Relaxed crystal structures

Mo3Ni2N (P4132), relaxed in r2SCAN:
{"group": "P4_132", "cell": {"a": 6.609}, "sites": [["Mo", "12d", 0.125, 0.2003, 0.4503], ["Ni", "8c", 0.0666, 0.0666, 0.0666], ["N", "4a", 0.375, 0.375, 0.375]]}

Mo3Pd2N (P4132), relaxed in r2SCAN:
{"group": "P4_132", "cell": {"a": 6.823}, "sites": [["Mo", "12d", 0.125, 0.2019, 0.4519], ["Pd", "8c", 0.0601, 0.0601, 0.0601], ["N", "4a", 0.375, 0.375, 0.375]]}
